Relaxed surfaces of InAgS2 (R-3m)

Miller indices refer to the conventional cell with roughly a = 3.8 Å, c = 19.5 Å. A slab's termination, or an adsorbate's site, needn't be the most stable one. Unless it was free, the lattice is the bulk crystal's, which may come from another functional.

A (11-20) slab (7 Ag, 7 In and 14 S atoms), relaxed in r2SCAN:
28
Lattice="6.5599 0 0 2.1866 6.4218 0 0 0 25.7621" pbc="T T F"
S 1.948 1.432 6.46
Ag 7.432 3.494 6.629
S 6.68 5.689 6.715
In 0.086 0.239 7.395
Ag 2.794 2.557 8.586
S 3.466 4.997 8.966
In 5.789 6.119 9.083
S 5.493 1.522 9.252
S 2.357 1.361 10.966
S 6.806 4.777 11
In 2.37 6.364 10.974
Ag 4.558 3.149 11.096
S 5.665 1.376 12.871
Ag 1.376 3.046 12.871
S 3.504 4.833 12.873
In 5.707 6.289 12.872
Ag 4.562 3.151 14.648
S 6.805 4.779 14.747
S 2.355 1.365 14.774
In 2.37 6.366 14.771
S 5.492 1.524 16.491
In 5.788 6.122 16.664
S 3.465 5.001 16.779
Ag 2.785 2.561 17.149
In 0.085 0.244 18.349
S 6.68 5.695 19.032
Ag 7.433 3.5 19.115
S 1.949 1.437 19.279

A (10-17) slab (14 Ag, 14 In and 28 S atoms), relaxed in r2SCAN with the first 22 atoms held:
56
Lattice="7.5748 0 0 -1.8937 9.9906 0 0 0 29.1582" pbc="T T F"
S 1.894 9.276 12.029
S 5.681 9.276 12.029
In 0 7.478 12.471
In 3.787 7.478 12.471
S 1.894 5.68 12.913
S 5.681 5.68 12.913
Ag 0 3.739 13.525
Ag 3.787 3.739 13.525
S 1.894 1.798 14.137
S 5.681 1.798 14.137
In 0 0 14.579
In 3.787 0 14.579
S 0 8.192 15.021
S 3.787 8.192 15.021
Ag 1.894 6.252 15.633
Ag 5.681 6.252 15.633
S 0 4.311 16.245
S 3.787 4.311 16.245
In 1.894 2.513 16.687
In 5.681 2.513 16.687
S 0 0.714 17.129
S 3.787 0.714 17.129
S 5.706 3.783 7.148
S 1.844 4.015 7.73
S 1.175 0.302 8.241
S 5.058 0.491 8.224
In -0.098 2.382 8.195
In 3.742 2.541 8.218
Ag 6.39 5.837 8.188
Ag 5.291 8.551 9.015
Ag 1.78 8.656 9.049
S 0.29 6.867 9.821
S 3.952 6.63 9.883
In 1.809 4.873 10.253
Ag 2.086 0.616 10.575
In 5.456 4.717 10.622
Ag 5.853 0.675 10.659
S -0.208 3.128 10.717
S 3.556 3.041 10.796
S 2.101 6.863 18.441
S 5.912 6.949 18.362
In 4.013 5.274 18.536
Ag 3.615 9.316 18.499
Ag -0.193 9.374 18.584
In 0.085 5.117 18.905
S 1.604 3.124 19.337
S 5.517 3.36 19.275
Ag 0.114 1.334 20.109
Ag 4.177 1.439 20.144
In 5.727 7.449 20.941
S 4.41 9.499 20.934
S 0.719 9.689 20.917
Ag 3.078 4.154 20.971
In 1.992 7.608 20.963
S 0.05 5.975 21.428
S 3.762 6.208 22.01

A (11-26) slab (7 Ag, 7 In and 14 S atoms), relaxed in r2SCAN with the first 10 atoms held:
28
Lattice="6.5599 0 0 2.1866 7.4555 0 0 0 25.7052" pbc="T T F"
In 2.187 3.607 11.221
Ag 3.28 7.335 11.221
S 4.373 4.895 11.981
S 3.28 1.358 12.093
In 5.467 2.645 12.853
Ag 6.56 6.373 12.853
S 7.653 3.933 13.612
S 6.56 0.396 13.725
In 2.187 1.683 14.484
Ag 3.28 5.411 14.484
S 6.724 4.402 7.22
Ag 0.913 2.095 7.639
S 3.837 7.249 7.697
In 2.158 5.541 8.149
S 3.334 3.418 8.86
In 5.579 4.348 9.506
Ag 5.478 7.33 9.523
S 7.543 6.056 10.376
S 6.639 2.296 10.552
S 4.294 2.995 15.153
S 5.577 6.691 15.329
In 5.355 0.943 16.199
Ag 7.641 5.417 16.182
S 1.039 1.873 16.845
In 4.402 7.206 17.557
S 2.723 5.498 18.008
Ag 3.461 3.196 18.067
S 4.209 0.889 18.486

A (10-11) slab (10 Ag, 10 In and 20 S atoms), relaxed in r2SCAN with the first 16 atoms held:
40
Lattice="3.7874 0 0 0 13.0284 0 0 0 29.7775" pbc="T T F"
In 1.894 0.55 12.05
In 0 7.065 12.05
S 0 2.207 12.877
S 1.894 8.721 12.877
Ag 1.894 4.083 13.667
Ag 0 10.597 13.667
S 0 5.958 14.457
S 1.894 12.473 14.457
In 0 1.101 15.284
In 1.894 7.615 15.284
S 1.894 2.758 16.111
S 0 9.272 16.111
Ag 0 4.633 16.9
Ag 1.894 11.148 16.9
S 1.894 6.509 17.69
S 0 13.023 17.69
S 0.364 5.507 7.161
S 1.418 12.302 7.162
Ag 1.038 10.025 7.95
Ag 0.869 3.396 8.234
In 2.239 6.458 8.442
In 3.343 12.998 8.586
S 3.01 8.699 9.056
S 2.356 2.017 9.575
Ag 1.61 10.062 10.74
S 1.866 5.608 10.844
Ag 0.022 3.776 10.908
S 0.018 12.048 10.943
In 1.891 1.58 18.632
In 0.002 8.096 18.627
S 3.774 3.283 19.252
S 1.906 9.799 19.254
S 2.258 0.559 21.004
S 3.406 7.07 20.996
In 3.254 2.76 21.691
Ag 1.538 5.655 21.715
In 2.447 9.284 21.69
Ag 0.327 12.154 21.713
S 1.344 3.618 23.018
S 0.569 10.125 23.024
